Relaxed point defects in Zr8C4O3 (C2/m)

Each is one defect in a periodic cell, named by the atoms that it adds and removes. Nearby atoms may have rearranged, and its site needn't be the most stable one. Unless it was free, the lattice is the bulk crystal's, which may come from another functional.

One interstitial Cu atom (C20CuO15Zr40), relaxed in r2SCAN with the lattice free:
76
Lattice="0 -9.3806 0 4.6262 4.6903 -9.3401 13.9585 0 -4.6817" pbc="T T T"
Zr 14.013 -0.002 -11.82
C 11.634 -4.692 -11.682
O 16.278 -4.692 -11.678
Zr 11.63 -2.439 -11.682
O 13.959 -2.362 -11.696
Zr 16.279 -2.247 -11.688
C 16.304 -0.002 -11.704
Zr 16.279 2.243 -11.688
Zr 11.63 2.435 -11.682
O 13.959 2.358 -11.696
Zr 13.892 -4.692 -11.613
Zr 11.65 -4.692 -9.353
C 4.627 -4.692 -9.292
Zr 6.924 -4.692 -9.329
C 13.951 -4.692 -9.347
Zr 16.252 -4.692 -9.341
Zr 13.951 -2.466 -9.347
Zr 4.635 -2.422 -9.32
C 11.588 -2.368 -9.343
C 6.956 -2.348 -9.343
Zr 9.272 -2.278 -9.344
Zr 6.963 -0.002 -9.342
C 9.243 -0.002 -9.342
Zr 11.496 -0.002 -9.35
Cu 13.951 -0.002 -9.347
C 6.956 2.344 -9.343
Zr 9.272 2.274 -9.344
Zr 4.635 2.418 -9.32
C 11.588 2.364 -9.343
Zr 13.951 2.462 -9.347
Zr 4.709 -4.692 -7.056
Zr 14.009 -4.692 -7.081
Zr 9.327 -0.002 -7.079
Zr 11.623 -7.137 -7.006
O 9.301 -7.03 -7.019
O 13.943 -7.023 -6.998
C 6.972 -4.692 -7.006
Zr 9.234 -4.692 -6.956
O 11.624 -4.692 -7.016
O 4.642 -2.354 -6.993
Zr 6.972 -2.437 -7.006
O 9.301 -2.354 -7.019
O 13.943 -2.362 -6.998
Zr 11.623 -2.247 -7.006
O 6.972 -0.002 -7.006
C 11.598 -0.002 -6.99
O 4.642 2.35 -6.993
Zr 6.972 2.433 -7.006
Zr 4.616 -0.002 -6.934
Zr 13.888 -0.002 -6.874
Zr 4.671 -7.107 -4.669
C 2.355 -7.017 -4.669
C 6.987 -7.036 -4.669
Zr 9.308 -6.962 -4.693
C 11.638 -7.037 -4.677
Zr 7.02 -4.692 -4.683
C 9.316 -4.692 -4.72
Zr 11.605 -4.692 -4.695
C 2.355 -2.368 -4.669
Zr 9.308 -2.422 -4.693
Zr 4.671 -2.278 -4.669
C 6.987 -2.348 -4.669
C 11.638 -2.347 -4.677
Zr 2.447 -0.002 -4.663
C 4.7 -0.002 -4.671
Zr 6.98 -0.002 -4.671
Zr 11.67 -0.002 -4.659
O 6.926 -4.692 -2.363
Zr 4.739 -0.002 -2.411
O 4.658 -7.037 -2.336
Zr 2.313 -6.945 -2.331
C 2.31 -4.692 -2.33
Zr 4.577 -4.692 -2.262
Zr 2.313 -2.439 -2.331
O 4.658 -2.347 -2.336
O 2.391 -0.002 -2.31
